Relaxed surfaces of NV7YSc7O32 (Fmm2)

Miller indices refer to the conventional cell with roughly a = 13.6 Å, b = 13.6 Å, c = 12.0 Å. A slab's termination, or an adsorbate's site, needn't be the most stable one. Unless it was free, the lattice is the bulk crystal's, which may come from another functional.

A (010) slab (2 N, 64 O, 14 Sc, 14 V and 2 Y atoms), relaxed in r2SCAN with the first 40 atoms held:
96
Lattice="9.1084 0 0 1.1449 9.0362 0 0 0 28.208" pbc="T T F"
O 5.313 0.978 12.422
V 3.601 1.077 12.422
O 0.292 1.32 12.422
Y 7.2 2.166 12.422
Sc 1.651 3.299 12.422
O 8.615 3.888 12.422
O 3.417 4.432 12.422
V 5.111 4.536 12.422
V 8.733 5.599 12.422
O 1.287 5.725 12.422
O 5.427 6.203 12.422
Sc 3.006 6.924 12.422
Sc 6.772 7.813 12.422
O 4.412 8.479 12.422
O 8.907 8.913 12.422
N 1.165 9.013 12.422
O 1.745 8.356 13.51
O 2.9 1.927 13.727
O 7.977 6.401 13.727
O 5.817 3.735 13.754
O 1.285 3.677 14.519
O 3.326 6.562 14.454
O 6.444 8.224 14.519
O 7.369 1.973 14.651
V 4.097 5.687 15.714
Sc 2.564 2.258 15.824
O 3.843 3.999 15.777
V 0.575 4.515 15.824
O 5.802 5.726 15.777
O 0.837 6.199 15.79
Sc 7.691 6.776 15.824
Sc 2.077 7.978 15.773
O 3.998 8.985 15.79
V 5.702 9.033 15.824
O 0.676 1.208 15.872
V 8.078 1.169 15.935
O 4.818 1.681 15.859
Sc 6.059 3.46 15.876
O 7.98 4.467 15.859
O 8.97 8.518 15.872
O 7.269 2.087 7.657
O 1.37 3.646 7.798
O 3.258 6.638 7.842
O 6.464 8.135 7.798
O 0.699 1.163 8.825
V 8.068 1.18 8.798
O 9.012 8.489 8.825
O 4.762 1.721 8.878
O 3.838 4.027 8.946
O 7.947 4.528 8.878
O 5.776 5.735 8.946
V 0.572 4.506 8.974
V 4.046 5.744 8.997
O 0.805 6.213 9.002
O 3.988 9.019 9.002
V 5.711 9.035 8.974
Sc 2.524 2.314 9.11
Sc 6.119 3.392 9.075
Sc 7.64 6.823 9.11
Sc 2.093 7.96 9.191
O 7.39 1.95 10.168
O 1.254 3.673 10.341
O 6.452 8.254 10.341
O 3.33 6.557 10.371
O 2.894 1.946 11.132
O 5.834 3.715 11.111
O 7.959 6.41 11.132
O 1.746 8.354 11.335
O 3.37 6.511 16.987
O 1.332 3.689 17.121
O 6.426 8.179 17.121
O 7.304 2.048 17.195
O 2.888 1.797 17.944
O 8.107 6.397 17.944
O 1.818 8.273 17.878
O 5.719 3.846 18.002
Sc 1.716 3.237 19.131
O 3.737 4.444 19.09
N 5.126 4.518 19.132
O 5.374 5.887 19.09
Sc 6.826 7.741 19.131
Sc 6.919 2.485 19.153
Y 3.184 6.722 19.183
V 9.092 0.019 19.266
O 0.277 1.718 19.305
O 8.514 8.977 19.305
V 3.602 1.086 19.361
O 5.272 1.277 19.42
O 8.323 3.967 19.42
V 8.723 5.599 19.361
O 1.361 5.386 19.492
O 4.739 8.363 19.492
O 5.656 3.918 20.176
O 2.783 2.013 20.483
O 7.907 6.528 20.483
O 1.896 8.184 20.456

A (100) slab (2 N, 64 O, 14 Sc, 14 V and 2 Y atoms), relaxed in r2SCAN with the first 40 atoms held:
96
Lattice="9.0866 0 0 1.104 9.0193 0 0 0 28.2239" pbc="T T F"
V 4.541 0.003 12.406
O 0.664 1.218 12.44
V 8.044 1.178 12.403
O 4.79 1.69 12.428
Sc 2.547 2.256 12.406
Sc 6.013 3.473 12.403
O 3.806 3.998 12.373
O 7.931 4.47 12.428
V 9.636 4.513 12.406
V 4.053 5.688 12.41
O 5.76 5.728 12.373
O 0.799 6.2 12.384
Sc 7.642 6.765 12.406
Sc 2.021 7.983 12.409
O 8.901 8.508 12.44
O 3.94 8.979 12.384
O 7.245 2.081 13.622
O 1.298 3.719 13.716
O 3.387 6.44 13.74
O 6.342 8.183 13.716
O 2.817 1.879 14.517
O 7.983 6.452 14.517
O 1.81 8.221 14.483
O 5.624 3.912 14.731
V 3.497 1.015 15.823
O 5.169 1.063 15.823
O 0.305 1.664 15.823
Y 7.008 2.348 15.823
Sc 1.652 3.345 15.823
O 8.508 4.017 15.823
O 3.68 4.468 15.823
N 5.075 4.532 15.823
O 1.388 5.633 15.823
V 8.758 5.671 15.823
O 5.308 5.91 15.823
Sc 3.23 6.618 15.823
Sc 6.67 7.786 15.823
O 4.431 8.326 15.823
O 8.502 8.919 15.823
V 1.12 9.002 15.823
O 2.788 2.036 7.749
O 7.831 6.499 7.749
O 5.94 3.556 7.802
O 1.592 8.468 7.997
O 1.211 5.577 8.744
O 4.508 8.495 8.744
O 5.39 1.041 8.836
O 8.503 3.796 8.836
V 3.639 1.152 8.879
O 3.412 4.416 8.922
V 8.605 5.547 8.879
O 5.393 6.17 8.922
N 9.065 0.024 9.042
V 5.147 4.452 8.954
Y 3.01 6.866 9.005
O 7.631 0.004 9.056
O 9.259 1.445 9.056
Sc 7.181 2.153 9.061
Sc 1.615 3.222 9.09
Sc 6.797 7.807 9.09
O 1.631 8.424 10.173
O 2.92 1.87 10.287
O 7.98 6.348 10.287
O 5.788 3.727 10.369
O 7.352 1.96 11.094
O 1.277 3.669 11.107
O 6.394 8.197 11.107
O 3.257 6.587 11.171
O 5.628 3.908 16.92
O 2.801 1.893 17.113
O 7.972 6.469 17.113
O 1.824 8.206 17.142
O 1.299 3.742 17.905
O 6.319 8.185 17.905
O 7.265 2.058 18.016
O 3.387 6.44 17.969
Sc 2.491 2.311 19.137
Sc 6.031 3.453 19.117
Sc 7.595 6.828 19.137
Sc 2.083 7.913 19.158
O 2.801 0.021 19.341
O 4.758 1.708 19.276
V 0.557 4.521 19.272
O 7.918 4.504 19.276
O 9.83 6.242 19.341
V 5.635 9.016 19.272
O 0.636 1.229 19.369
V 7.99 1.239 19.373
O 3.846 3.975 19.402
V 4.039 5.703 19.363
O 5.777 5.685 19.402
O 8.893 8.537 19.369
O 7.202 2.13 20.528
O 1.321 3.642 20.452
O 3.233 6.614 20.5
O 6.415 8.151 20.452

A (110) slab (3 N, 96 O, 21 Sc, 21 V and 3 Y atoms), relaxed in r2SCAN with the first 62 atoms held:
144
Lattice="9.6434 0 0 0 12.0445 0 0 0 29.2737" pbc="T T F"
O 3.926 1.909 11.941
O 5.815 10.12 11.932
O 5.767 4.098 11.98
O 8.745 4.978 11.975
O 0.99 7.088 11.977
O 3.957 7.932 11.972
O 3.359 5.551 12.494
O 6.392 6.482 12.488
O 8.251 8.746 12.472
O 1.517 9.466 12.501
O 3.406 11.573 12.542
O 6.325 0.459 12.555
O 8.112 2.63 12.611
O 1.6 3.243 12.584
Sc 2.464 1.384 13.445
V 2.465 4.449 13.445
Sc 2.46 7.406 13.44
V 7.362 7.58 13.364
V 2.46 10.471 13.44
Sc 7.32 10.634 13.406
V 7.206 1.558 13.521
Sc 7.248 4.612 13.479
O 1.518 5.551 14.343
O 8.243 6.482 14.33
O 6.456 8.653 14.274
O 3.324 9.265 14.301
O 8.176 0.459 14.397
O 6.317 2.724 14.413
O 3.408 3.444 14.384
O 1.565 11.573 14.391
O 3.934 1.066 14.908
O 0.967 1.909 14.913
O 0.998 7.932 14.944
O 8.801 10.12 14.905
O 5.823 11 14.91
O 8.752 4.098 14.953
O 5.65 5.115 15.083
O 4.11 6.82 15.083
V 4.883 0.023 15.853
V 0.062 3.007 15.853
Sc 4.883 3.207 15.853
Sc 0.062 6.021 15.853
N 4.883 5.992 15.853
Y 4.883 8.909 15.853
V 0.062 9.029 15.853
Sc 0.062 12.043 15.853
O 4.116 5.115 16.624
O 5.657 6.82 16.624
O 5.832 1.066 16.798
O 8.799 1.909 16.794
O 1.014 4.098 16.753
O 8.769 7.932 16.763
O 0.965 10.12 16.802
O 3.944 11 16.797
O 1.591 0.459 17.309
O 3.449 2.724 17.293
O 6.359 3.444 17.323
O 8.201 11.573 17.316
O 8.249 5.551 17.363
O 1.524 6.482 17.376
O 3.31 8.653 17.433
O 6.443 9.265 17.406
O 1.838 0.193 7.612
O 3.25 2.848 7.603
O 7.887 5.702 7.625
O 6.584 9.122 7.64
O 7.929 11.803 7.633
O 6.489 3.088 7.652
O 1.777 6.291 7.699
O 3.111 8.926 7.712
V 2.532 1.536 8.414
V 7.201 4.385 8.466
V 2.44 7.616 8.55
V 7.238 10.473 8.461
Sc 2.459 4.53 8.723
Sc 7.251 7.423 8.733
Sc 7.299 1.367 8.799
Sc 2.382 10.638 8.848
O 1.474 2.573 9.298
O 8.242 3.294 9.371
O 8.276 9.538 9.443
O 6.227 11.516 9.448
O 3.467 0.524 9.493
O 6.238 5.436 9.489
O 3.481 6.616 9.517
O 1.418 8.698 9.511
O 3.909 4.095 10.13
O 1.004 4.959 10.136
O 8.743 7.109 10.105
O 5.819 7.928 10.137
O 5.836 1.899 10.18
O 3.899 10.13 10.175
O 8.875 0.797 10.266
O 0.802 11.147 10.257
Y 0.051 2.891 11.002
V 4.862 3.004 11.049
V 0.045 6.046 11.044
Sc 4.865 6.019 10.994
V 4.869 9.024 11.047
Sc 0.018 9.203 10.97
N 0.021 12.009 11.045
Sc 4.868 12.035 10.996
O 0.788 0.795 11.798
O 8.911 11.131 11.792
Sc 7.212 1.467 18.211
V 2.53 1.569 18.19
Sc 7.251 7.397 18.235
V 7.301 4.473 18.257
Sc 2.5 4.605 18.296
V 2.453 7.527 18.321
V 7.316 10.483 18.27
Sc 2.42 10.569 18.373
O 3.494 0.5 19.099
O 1.575 2.625 19.134
O 8.23 3.326 19.144
O 6.327 5.555 19.136
O 6.388 11.641 19.138
O 3.467 6.406 19.164
O 1.457 8.523 19.228
O 8.288 9.568 19.284
O 8.603 6.909 19.669
O 5.963 2.007 19.819
O 3.857 3.95 19.793
O 5.948 7.986 19.825
O 3.946 10.045 19.822
O 1.159 5.167 19.892
O 1.264 10.976 19.879
O 8.788 1.019 20.324
Sc 0.272 9.542 20.546
Sc 4.891 12.028 20.514
Sc 4.917 6.061 20.552
Y 0.127 3.29 20.671
V 4.899 3.003 20.779
V 0.071 6.311 20.777
V 4.953 9.04 20.801
N 9.236 0.53 21.403
O 4.215 1.676 21.619
O 5.558 4.33 21.63
O 0.59 7.691 21.619
O 4.24 7.739 21.647
O 5.65 10.365 21.626
O 9.018 5.072 21.716
O 9.02 11.41 21.735
O 0.259 1.315 22.132

A (210) slab (4 N, 128 O, 28 Sc, 28 V and 4 Y atoms), relaxed in r2SCAN with the first 104 atoms held:
192
Lattice="12.0445 0 0 6.0223 15.2281 0 0 0 29.903" pbc="T T F"
Sc 3.207 6.081 11.9
N 5.992 6.081 11.9
Y 8.909 6.081 11.9
V 12.068 6.081 11.9
Sc 7.406 13.693 11.903
V 10.471 13.693 11.904
Sc 13.429 13.696 11.898
V 16.494 13.696 11.897
O 10.12 2.064 12.241
O 12.504 9.665 12.239
O 4.098 2.126 12.272
O 6.482 9.75 12.282
O 5.115 7.053 12.388
O 11 7.271 12.498
O 17.595 14.846 12.516
O 11.573 14.876 12.456
O 1.909 0.351 12.822
O 14.769 7.897 12.812
O 7.932 0.331 12.861
O 6.82 5.591 12.876
O 8.653 8.073 12.901
O 15.287 13.149 12.987
O 13.11 5.48 13.097
O 9.466 13.096 13.093
V 3.007 1.507 13.427
Sc 6.021 1.507 13.427
V 9.029 1.507 13.427
Sc 12.043 1.507 13.427
V 13.602 9.022 13.377
Sc 4.612 9.075 13.404
V 7.58 9.22 13.477
Sc 10.634 9.167 13.45
O 3.444 5.146 13.761
O 7.088 12.763 13.757
O 9.265 5.093 13.867
O 1.909 2.664 14.032
O 7.932 2.683 13.993
O 14.675 10.17 13.954
O 8.746 10.346 14.042
O 12.842 12.652 13.978
O 11.573 3.397 14.339
O 5.551 3.367 14.398
O 4.978 10.972 14.356
O 11.137 11.19 14.466
O 4.098 0.889 14.582
O 10.12 0.95 14.613
O 12.504 8.493 14.573
O 6.482 8.578 14.615
V 4.449 4.549 14.951
Sc 7.406 4.546 14.957
V 10.471 4.546 14.957
Sc 13.429 4.549 14.951
V 6.046 12.162 14.954
Sc 9.229 12.162 14.954
N 12.014 12.162 14.954
Y 14.931 12.162 14.954
O 0.459 0.518 15.292
O 6.482 0.602 15.335
O 4.098 8.145 15.294
O 10.12 8.207 15.325
O 11.137 13.133 15.442
O 11.573 5.729 15.509
O 5.551 5.699 15.569
O 17.023 13.351 15.551
O 7.932 6.431 15.875
O 13.954 6.412 15.914
O 12.842 11.672 15.929
O 8.746 13.978 15.866
O 3.243 4.002 16.041
O 14.675 14.154 15.954
O 9.466 3.949 16.146
O 7.088 11.561 16.151
V 7.58 15.103 16.431
Sc 10.634 0.02 16.504
V 7.58 0.073 16.53
V 3.007 7.588 16.48
Sc 6.021 7.588 16.48
V 9.029 7.588 16.48
Sc 12.043 7.588 16.48
Sc 10.634 15.156 16.457
O 7.088 3.615 16.81
O 9.466 11.227 16.815
O 15.287 11.174 16.92
O 2.63 1.022 17.007
O 12.842 3.504 17.032
O 13.954 8.764 17.047
O 8.746 1.198 17.095
O 7.932 8.745 17.086
O 4.978 1.825 17.41
O 5.551 9.477 17.392
O 11.137 2.043 17.519
O 11.573 9.448 17.452
O 10.12 6.969 17.636
O 6.482 14.574 17.626
O 4.098 7.031 17.667
O 12.504 14.659 17.669
Y 2.887 3.014 18.007
V 6.046 3.014 18.007
Sc 9.229 3.014 18.007
N 12.014 3.014 18.007
V 4.449 10.627 18.01
Sc 7.406 10.63 18.004
V 10.471 10.63 18.004
Sc 13.429 10.627 18.01
O 7.281 14.901 7.568
O 7.648 0.158 7.692
O 11.09 14.36 8.033
O 17.342 14.396 8.286
N 6.471 14.674 8.503
V 6.327 0.02 8.766
Y 3.311 0.107 8.869
Sc 9.326 0.334 8.94
O 10.538 1.741 9.109
O 6.211 3.699 9.319
O 12.5 3.807 9.324
O 10.349 11.004 9.265
O 16.38 11.057 9.27
O 5.139 1.247 9.404
O 2.692 2.099 9.529
O 7.746 9.704 9.715
O 13.766 9.735 9.652
O 6.943 14.743 9.686
O 7.931 1.544 9.768
O 12.947 14.326 10.056
V 7.397 3.045 10.307
V 1.591 3.174 10.316
V 9.045 10.643 10.298
V 15.07 10.627 10.28
Sc 4.631 3.079 10.484
Sc 10.735 3.079 10.461
Sc 6.018 10.677 10.511
Sc 12.068 10.698 10.511
O 8.739 4.076 10.614
O 15.567 14.362 10.674
O 13.234 6.632 10.846
O 9.311 14.297 10.777
O 2.813 4.293 10.865
O 6.78 6.538 10.941
O 8.004 11.941 10.854
O 14.05 11.87 10.937
O 10.892 5.019 11.242
O 5.601 12.55 11.331
O 5.043 5.132 11.429
O 11.566 12.488 11.39
O 12.596 2.468 11.521
O 4.075 9.915 11.491
O 10.053 9.986 11.549
O 6.42 2.642 11.671
O 10.096 14.18 18.311
O 6.579 6.745 18.362
O 12.551 6.764 18.39
O 16.107 14.262 18.364
O 11.147 3.995 18.482
O 4.951 4.202 18.562
O 5.617 11.723 18.685
O 11.68 11.692 18.712
O 12.836 2.51 18.98
O 8.684 4.786 18.996
O 9.296 10.063 19.044
O 7.917 12.414 19.021
O 13.977 12.413 19.009
O 15.411 10.013 19.1
O 7.08 2.375 19.2
O 2.568 4.92 19.164
Sc 10.62 5.923 19.351
Sc 4.526 6.037 19.431
Sc 5.936 13.713 19.444
Sc 11.949 13.687 19.432
V 7.597 6.051 19.595
V 9.031 13.596 19.552
V 15.052 13.615 19.581
V 13.567 6.187 19.693
O 9.589 2.139 19.875
O 3.234 2.094 20.019
O 8.898 6.95 20.199
O 7.824 14.717 20.156
O 13.807 14.681 20.226
O 2.825 7.122 20.26
O 5.376 0.189 20.546
O 11.484 0.194 20.587
O 6.278 5.687 20.617
O 10.176 13.031 20.598
O 16.206 13.05 20.614
O 12.227 5.772 20.676
Sc 1.316 1.373 20.881
Sc 7.311 1.33 20.958
V 4.311 1.411 21.224
V 10.427 1.477 21.183
O 5.619 2.33 21.81
O 11.758 2.378 21.769
O 9.04 1.144 22.146
O 3.015 1.002 22.229

A (010) slab (4 N, 128 O, 28 Sc, 28 V and 4 Y atoms), relaxed in r2SCAN with the first 80 atoms held:
192
Lattice="9.1084 0 0 -2.2897 18.0723 0 0 0 28.208" pbc="T T F"
O 3.795 0.978 12.422
V 5.508 1.077 12.422
O 8.817 1.32 12.422
Y 1.909 2.166 12.422
Sc 7.458 3.299 12.422
O 0.493 3.888 12.422
O 5.691 4.432 12.422
V 3.997 4.536 12.422
V 0.376 5.599 12.422
O 7.821 5.725 12.422
O 3.681 6.203 12.422
Sc 6.102 6.924 12.422
Sc 2.336 7.813 12.422
O 4.697 8.479 12.422
O 0.202 8.913 12.422
N 7.943 9.013 12.422
O 2.65 10.014 12.422
V 4.363 10.113 12.422
O 7.672 10.356 12.422
Y 0.764 11.202 12.422
Sc 6.313 12.336 12.422
O -0.652 12.924 12.422
O 4.546 13.468 12.422
V 2.852 13.572 12.422
V -0.769 14.635 12.422
O 6.676 14.761 12.422
O 2.537 15.239 12.422
Sc 4.957 15.96 12.422
Sc 1.191 16.85 12.422
O 3.552 17.515 12.422
O -0.943 17.949 12.422
N 6.799 18.05 12.422
O 7.364 8.356 13.51
O 6.219 17.392 13.51
O 6.208 1.927 13.727
O 1.132 6.401 13.727
O 5.063 10.963 13.727
O -0.013 15.437 13.727
O 3.291 3.735 13.754
O 2.147 12.771 13.754
O 7.824 3.677 14.519
O 5.783 6.562 14.454
O 2.665 8.224 14.519
O 6.679 12.713 14.519
O 4.638 15.598 14.454
O 1.52 17.26 14.519
O 1.739 1.973 14.651
O 0.594 11.009 14.651
V 5.012 5.687 15.714
V 3.867 14.723 15.714
Sc 6.544 2.258 15.824
O 5.265 3.999 15.777
V 8.533 4.515 15.824
O 3.306 5.726 15.777
O 8.272 6.199 15.79
Sc 1.418 6.776 15.824
Sc 7.031 7.978 15.773
V 3.407 9.033 15.824
O 5.111 8.985 15.79
Sc 5.399 11.294 15.824
O 4.12 13.036 15.777
V 7.389 13.551 15.824
O 2.161 14.762 15.777
O 7.127 15.236 15.79
Sc 0.273 15.812 15.824
Sc 5.886 17.014 15.773
O 3.966 18.021 15.79
V 2.262 18.069 15.824
V 1.03 1.169 15.935
O 8.433 1.208 15.872
O 4.29 1.681 15.859
Sc 3.049 3.46 15.876
O 1.129 4.467 15.859
O 0.138 8.518 15.872
V -0.115 10.205 15.935
O 7.288 10.244 15.872
O 3.145 10.718 15.859
Sc 1.905 12.496 15.876
O -0.016 13.503 15.859
O -1.006 17.554 15.872
O 1.84 2.088 7.659
O 0.693 11.121 7.654
O 7.737 3.646 7.8
O 5.849 6.636 7.842
O 2.645 8.134 7.798
O 6.595 12.683 7.797
O 4.706 15.676 7.843
O 1.5 17.172 7.799
V 1.041 1.181 8.8
O 8.41 1.163 8.825
O 0.094 8.486 8.822
V -0.106 10.215 8.794
O 7.262 10.197 8.823
O -1.047 17.526 8.826
O 4.346 1.721 8.88
O 5.27 4.026 8.947
O 1.159 4.527 8.88
O 3.331 5.732 8.945
O 3.203 10.757 8.878
O 4.127 13.065 8.946
O 0.018 13.566 8.878
O 2.19 14.775 8.947
V 4.542 -0.001 8.974
V 8.535 4.505 8.976
V 5.062 5.744 8.998
O 8.301 6.211 9.004
V 3.397 9.034 8.974
O 5.119 9.015 9.003
V -1.716 13.542 8.972
V 3.918 14.781 8.998
O 7.16 15.25 9
O 3.976 18.057 9.001
Sc 6.584 2.314 9.108
Sc 2.989 3.393 9.074
Sc 1.468 6.825 9.109
Sc 5.441 11.351 9.111
Sc 1.845 12.427 9.079
Sc 0.323 15.858 9.11
Sc 7.015 7.961 9.193
Sc 5.87 16.995 9.188
O 1.718 1.951 10.171
O 0.572 10.983 10.164
O 7.853 3.67 10.343
O 2.654 8.252 10.34
O 6.711 12.709 10.339
O 1.512 17.292 10.342
O 5.777 6.555 10.372
O 4.637 15.596 10.37
O 6.214 1.946 11.133
O 3.274 3.715 11.112
O 1.15 6.407 11.132
O 5.071 10.982 11.131
O 2.127 12.75 11.108
O 0.004 15.449 11.133
O 7.362 8.352 11.334
O 6.218 17.392 11.337
O 5.734 6.52 16.992
O 4.564 15.517 17.044
O 7.763 3.695 17.119
O 2.693 8.152 17.12
O 6.664 12.727 17.135
O 1.542 17.248 17.15
O 1.809 2.066 17.194
O 0.587 10.953 17.26
O 2.197 12.876 17.78
O 6.126 1.87 17.939
O 1.063 6.266 17.947
O 7.356 8.258 17.904
O 6.142 17.327 17.886
O 3.437 3.877 18.008
O 5.142 10.893 17.976
O -0.185 15.577 17.954
Sc 1.238 11.851 18.97
Sc 2.243 2.516 19.143
Sc 7.293 3.361 19.121
N 4.024 4.544 19.13
O 5.405 4.505 19.088
O 3.767 5.913 19.096
Sc 2.383 7.572 19.108
Sc 6.648 12.165 19.143
Y 5.965 6.84 19.18
Y 4.818 15.879 19.226
Sc 1.019 17.071 19.163
V 9.031 0.114 19.265
O 1.654 0.208 19.344
O 8.539 1.715 19.253
O 0.746 8.737 19.326
V -0.944 8.979 19.277
V -0.805 14.765 19.342
V 5.505 1.148 19.373
O 3.801 1.214 19.442
V 0.411 5.518 19.369
V 4.425 10.278 19.426
O -1.16 10.689 19.368
O -0.405 13.109 19.385
O 6.572 14.47 19.42
O 0.72 3.849 19.45
O 7.758 5.431 19.489
O 4.355 8.49 19.507
O 2.531 15.03 19.472
O 3.254 17.478 19.496
O 2.822 10.699 19.597
O 3.503 3.939 20.176
N 2.852 14.131 20.314
O 6.23 2.116 20.508
O 1.27 6.358 20.504
O 7.327 8.167 20.465
O 5.399 11.186 20.473
O -0.036 15.745 20.47
O 6.03 17.287 20.478
O 2.063 13.27 20.677
O 4.042 14.157 20.727
